Relaxed structures: InGaS3

In InGaS3, one S atom in 18 (site 2 of 3) was replaced by P, Cl or Se. All runs used one cell of 30 atoms, in which the atoms and the lattice relaxed.

InGaS3 (P61), relaxed in HSE06:
{"group": "P6_1", "cell": {"a": 6.807, "c": 18.14}, "sites": [["Ga", "6a", 0.0161, 0.3347, 0.6389], ["In", "6a", 0, 0.3292, 0.0004], ["S", "6a", 0.0039, 0.2999, 0.5115], ["S", "6a", 0.0311, 0.6634, 0.3535], ["S", "6a", 0.0353, 0.3616, 0.148]]}

InGaS3 (P61), relaxed in HISS:
{"group": "P6_1", "cell": {"a": 6.742, "c": 18.067}, "sites": [["Ga", "6a", 0.0149, 0.333, 0.6389], ["In", "6a", 0.0024, 0.3308, 0.0002], ["S", "6a", 0.0021, 0.2991, 0.5119], ["S", "6a", 0.0295, 0.664, 0.3531], ["S", "6a", 0.0366, 0.3631, 0.1483]]}

P substituting for S (site 2 of 3) in InGaS3 (P61), 1 in 18, spin-polarized, relaxed in HSE06:
30
Lattice="6.8348 0.0214 0.0232 -3.3989 5.8501 -0.0292 0.062 -0.0543 18.2715" pbc="T T T"
S 4.403 4.144 0.194
S 1.002 5.712 0.327
Ga 4.424 3.939 2.501
S -1.027 2.131 2.675
In 4.544 0.024 3.028
S 2.007 0 3.249
S 2.336 3.696 3.315
Ga -1.17 5.736 5.534
S 4.476 0.215 5.706
In 2.293 3.892 5.986
S 1.03 1.727 6.335
P -2.088 3.857 6.529
Ga 1.284 1.858 8.651
S 2.132 3.947 8.822
In 4.599 3.863 9.237
S -0.892 1.681 9.401
S 2.471 0.139 9.519
Ga -0.929 1.901 11.696
S 4.517 3.716 11.883
In 2.351 -0.022 12.19
S 4.882 -0.014 12.432
S 1.13 2.125 12.578
Ga 4.671 0.06 14.741
S -0.967 5.592 14.856
In 1.195 1.874 15.243
S 2.459 4.075 15.442
S 5.549 1.946 15.608
Ga 2.275 3.958 17.75
S 1.404 1.871 17.924
In -1.069 1.892 18.251

P substituting for S (site 2 of 3) in InGaS3 (P61), 1 in 18, spin-polarized, relaxed in PBEsol:
30
Lattice="6.7212 0.0229 0.0312 -3.3409 5.738 -0.0354 0.0831 -0.0608 18.0793" pbc="T T T"
S -2.355 4.141 0.166
S 0.904 5.625 0.304
Ga 4.34 3.899 2.497
S -0.958 2.123 2.672
In 4.438 0.054 3.009
S 1.907 0.087 3.243
S 2.238 3.577 3.247
Ga -1.175 5.588 5.513
S 4.405 0.27 5.679
In 2.261 3.81 5.907
S 0.926 1.681 6.275
P -2.008 3.628 6.419
Ga 1.276 1.811 8.565
S 2.082 3.923 8.718
In -2.16 3.756 9.068
S -0.879 1.557 9.305
S 2.546 0.131 9.392
Ga -0.894 1.849 11.587
S 4.394 3.631 11.745
In -0.999 5.702 12.019
S 1.528 5.644 12.272
S 1.173 2.144 12.428
Ga 4.624 0.042 14.607
S -0.947 5.406 14.706
In 1.211 1.832 15.084
S 2.531 3.995 15.285
S 5.448 1.973 15.429
Ga 2.27 3.892 17.585
S 1.446 1.787 17.761
In -1.028 1.875 18.059

P substituting for S (site 2 of 3) in InGaS3 (P61), 1 in 18, spin-polarized, relaxed in r2SCAN:
30
Lattice="6.8033 0.0214 0.0235 -3.3832 5.8194 -0.0314 0.063 -0.0606 18.1864" pbc="T T T"
S -2.404 4.146 0.164
S 0.976 5.692 0.31
Ga 4.399 3.939 2.491
S -1.005 2.148 2.686
In 4.514 0.042 3.015
S 1.969 0.037 3.235
S 2.308 3.664 3.282
Ga -1.179 5.699 5.511
S 4.444 0.239 5.703
In 2.274 3.872 5.961
S 0.985 1.707 6.301
P -2.068 3.799 6.48
Ga 1.267 1.832 8.609
S 2.093 3.927 8.797
In 4.575 3.824 9.18
S -0.899 1.624 9.352
S 2.487 0.129 9.458
Ga -0.924 1.87 11.642
S 4.474 3.67 11.835
In -1.036 5.777 12.099
S 1.502 5.765 12.338
S 1.138 2.124 12.504
Ga 4.664 0.047 14.673
S -0.952 5.528 14.802
In 1.206 1.859 15.171
S 2.492 4.054 15.364
S 5.518 1.951 15.52
Ga 2.28 3.944 17.668
S 1.428 1.853 17.861
In -1.054 1.893 18.166

P substituting for S (site 2 of 3) in InGaS3 (P61), 1 in 18, spin-polarized, relaxed in HISS:
30
Lattice="6.7725 0.024 0.0184 -3.3655 5.7899 -0.0288 0.049 -0.0601 18.2006" pbc="T T T"
S 4.377 4.109 0.194
S 1.01 5.664 0.317
Ga 4.393 3.914 2.486
S -1.006 2.12 2.672
In 4.508 0.042 3.005
S 1.996 0.016 3.233
S 2.323 3.676 3.3
Ga -1.159 5.695 5.499
S 4.432 0.231 5.685
In 2.257 3.867 5.97
S 1.011 1.718 6.312
P -2.077 3.839 6.5
Ga 1.245 1.832 8.616
S 2.085 3.901 8.8
In 4.525 3.807 9.2
S -0.911 1.65 9.367
S 2.419 0.121 9.475
Ga -0.937 1.86 11.648
S 4.461 3.664 11.839
In -1.045 5.747 12.103
S 1.459 5.756 12.357
S 1.108 2.081 12.521
Ga 4.626 0.045 14.678
S -0.959 5.519 14.803
In 1.187 1.841 15.177
S 2.437 4.018 15.384
S 5.503 1.915 15.536
Ga 2.257 3.913 17.676
S 1.393 1.845 17.86
In -1.055 1.874 18.173

Cl substituting for S (site 2 of 3) in InGaS3 (P61), 1 in 18, spin-polarized, relaxed in HSE06:
30
Lattice="6.87 0.004 0.0301 -3.4313 5.8926 -0.0399 0.0808 -0.0778 18.3467" pbc="T T T"
S 4.419 4.176 0.155
S 0.995 5.76 0.291
Ga 4.416 3.958 2.469
S -1.055 2.172 2.619
In 4.577 0.032 3.029
S 2.318 3.727 3.229
S -1.414 5.864 3.211
Ga 2.309 0.004 5.544
S 4.499 0.35 5.661
In 2.202 3.895 6.001
S 0.887 1.531 6.402
Cl -1.64 3.916 6.446
Ga 1.26 1.756 8.654
S 2.182 3.828 8.855
S -0.937 1.726 9.455
In 4.532 3.833 9.5
S 2.404 0.042 9.605
Ga -0.926 1.874 11.768
S 4.551 3.671 12.074
In -1.062 5.839 12.27
S 1.478 5.836 12.451
S 1.138 2.094 12.634
Ga 4.723 0.036 14.814
S -0.958 5.645 14.925
In 1.215 1.884 15.328
S 2.471 4.093 15.495
S 5.598 1.931 15.657
Ga 2.301 3.981 17.818
S 1.414 1.893 17.975
In -1.071 1.903 18.312

Cl substituting for S (site 2 of 3) in InGaS3 (P61), 1 in 18, spin-polarized, relaxed in PBEsol:
30
Lattice="6.7626 0.0099 0.0158 -3.3726 5.7889 -0.0209 0.0426 -0.0406 18.1126" pbc="T T T"
S -2.35 4.173 0.138
S 0.937 5.668 0.282
Ga 4.37 3.906 2.456
S -0.956 2.148 2.627
In 4.506 0.048 2.987
S 1.947 0.059 3.192
S 2.268 3.611 3.189
Ga 2.242 0.047 5.476
S 4.427 0.403 5.624
In 2.175 3.838 5.941
S 0.771 1.54 6.295
Cl -1.67 3.832 6.372
Ga 1.172 1.752 8.544
S 2.043 3.844 8.748
S 5.749 1.653 9.334
S 2.392 0.062 9.44
In 4.407 3.792 9.353
Ga -0.95 1.847 11.629
S 4.381 3.615 11.931
In -1.063 5.74 12.12
S 1.477 5.678 12.29
S 1.129 2.133 12.443
Ga 4.644 0.052 14.627
S -0.967 5.501 14.77
In 1.196 1.877 15.126
S 2.511 4.048 15.301
S 5.466 1.992 15.423
Ga 2.263 3.948 17.614
S 1.424 1.843 17.775
In -1.061 1.916 18.081

Cl substituting for S (site 2 of 3) in InGaS3 (P61), 1 in 18, spin-polarized, relaxed in r2SCAN:
30
Lattice="6.8408 0.0052 0.0227 -3.4157 5.8583 -0.0292 0.0614 -0.056 18.2354" pbc="T T T"
S -2.423 4.185 0.133
S 0.973 5.728 0.284
Ga 4.397 3.942 2.463
S -1.026 2.173 2.631
In 4.552 0.036 3.008
S 1.985 -0.001 3.231
S 2.299 3.68 3.207
Ga 2.288 0.02 5.517
S 4.471 0.374 5.654
In 2.193 3.88 5.977
S 0.847 1.531 6.347
Cl -1.627 3.885 6.436
Ga 1.22 1.761 8.598
S 2.117 3.84 8.818
S -0.97 1.694 9.382
In 4.491 3.825 9.407
S 2.402 0.062 9.523
Ga -0.945 1.868 11.694
S 4.488 3.648 12.001
In -1.071 5.806 12.198
S 1.479 5.784 12.37
S 1.124 2.114 12.539
Ga 4.7 0.049 14.718
S -0.958 5.6 14.861
In 1.209 1.89 15.231
S 2.49 4.092 15.398
S 5.553 1.96 15.545
Ga 2.288 3.984 17.715
S 1.422 1.892 17.89
In -1.071 1.925 18.209

Cl substituting for S (site 2 of 3) in InGaS3 (P61), 1 in 18, spin-polarized, relaxed in HISS:
30
Lattice="6.8104 0.0048 0.0315 -3.4008 5.8341 -0.0361 0.0843 -0.0634 18.2613" pbc="T T T"
S 4.383 4.139 0.167
S 0.99 5.708 0.284
Ga 4.373 3.921 2.466
S -1.05 2.147 2.609
In 4.529 0.032 3.007
S 2.286 3.685 3.206
S -1.402 5.802 3.218
Ga 2.294 0.008 5.532
S 4.466 0.359 5.631
In 2.168 3.872 5.97
S 0.886 1.525 6.379
Cl -1.577 3.881 6.448
Ga 1.244 1.758 8.618
S 2.154 3.809 8.825
S -0.933 1.72 9.414
In 4.485 3.809 9.444
S 2.378 0.057 9.559
Ga -0.92 1.862 11.709
S 4.509 3.646 12.013
In -1.048 5.782 12.209
S 1.466 5.783 12.401
S 1.127 2.072 12.573
Ga 4.69 0.042 14.743
S -0.94 5.595 14.863
In 1.217 1.871 15.255
S 2.46 4.056 15.429
S 5.562 1.921 15.58
Ga 2.291 3.956 17.735
S 1.407 1.886 17.895
In -1.053 1.905 18.225

Se substituting for S (site 2 of 3) in InGaS3 (P61), 1 in 18, relaxed in HSE06:
30
Lattice="6.821 -0.0008 -0.0032 -3.4112 5.9021 -0.0091 -0.0086 -0.0333 18.1772" pbc="T T T"
In -1.126 1.96 -0.001
S 4.403 4.148 0.196
S 1.006 5.734 0.337
Ga 4.43 3.944 2.507
S -1.006 2.151 2.677
In 4.575 0.004 3.006
S 2.034 -0.001 3.218
S 2.353 3.736 3.354
Ga -1.168 5.821 5.516
S 4.488 0.203 5.695
In 2.251 3.938 6.046
S 1.028 1.721 6.282
Se -1.989 3.766 6.37
Ga 1.19 1.859 8.602
S 2.04 3.956 8.75
In 4.514 3.926 9.126
S -0.997 1.735 9.33
S 2.385 0.157 9.471
Ga -1.032 1.943 11.633
S 4.409 3.741 11.787
In 2.244 -0.017 12.135
S 4.784 -0.007 12.339
S 1.037 2.148 12.497
Ga 4.587 0.071 14.648
S -1.069 5.674 14.804
In 1.112 1.919 15.159
S 2.365 4.131 15.349
S 5.453 1.964 15.511
Ga 2.205 4.002 17.659
S 1.341 1.91 17.832

Se substituting for S (site 2 of 3) in InGaS3 (P61), 1 in 18, relaxed in PBEsol:
30
Lattice="6.713 -0.0016 -0.0028 -3.3579 5.8116 -0.0074 -0.0076 -0.0272 18.0015" pbc="T T T"
S -2.335 4.167 0.199
S 0.928 5.662 0.314
Ga 4.361 3.906 2.499
S -0.93 2.147 2.67
In 4.492 0.028 2.974
S 1.955 0.08 3.186
S 2.27 3.633 3.302
Ga -1.167 5.742 5.478
S 4.426 0.265 5.657
In 2.19 3.877 5.986
S 0.921 1.689 6.218
Se -1.94 3.646 6.284
Ga 1.153 1.826 8.529
S 1.958 3.939 8.684
In 4.431 3.847 9.033
S 5.69 1.629 9.23
S 2.411 0.145 9.355
Ga -1.018 1.897 11.53
S 4.272 3.659 11.692
In -1.14 5.773 12.004
S 1.396 5.733 12.211
S 1.063 2.163 12.353
Ga 4.531 0.061 14.521
S -1.062 5.524 14.677
In 1.121 1.893 15.008
S 2.42 4.074 15.203
S 5.35 1.998 15.338
Ga 2.191 3.956 17.505
S 1.373 1.848 17.678
In -1.102 1.926 17.997

Se substituting for S (site 2 of 3) in InGaS3 (P61), 1 in 18, relaxed in r2SCAN:
30
Lattice="6.7925 -0.0024 -0.0009 -3.3983 5.8785 -0.0083 -0.0023 -0.0271 18.1065" pbc="T T T"
In -1.11 1.97 -0.002
S -2.393 4.171 0.193
S 0.984 5.72 0.326
Ga 4.409 3.941 2.499
S -0.986 2.166 2.683
In 4.549 0.02 2.997
S 2 0.029 3.201
S 2.328 3.708 3.33
Ga -1.175 5.803 5.496
S 4.461 0.226 5.693
In 2.223 3.922 6.026
S 0.988 1.704 6.253
Se -1.98 3.738 6.335
Ga 1.175 1.844 8.569
S 2.002 3.944 8.74
In 4.485 3.896 9.096
S 5.787 1.692 9.282
S 2.397 0.153 9.423
Ga -1.022 1.926 11.584
S 4.372 3.702 11.764
In -1.153 5.845 12.08
S 1.394 5.847 12.28
S 1.052 2.153 12.434
Ga 4.586 0.069 14.594
S -1.049 5.629 14.766
In 1.133 1.916 15.1
S 2.401 4.127 15.29
S 5.433 1.979 15.436
Ga 2.215 4.003 17.595
S 1.372 1.908 17.782
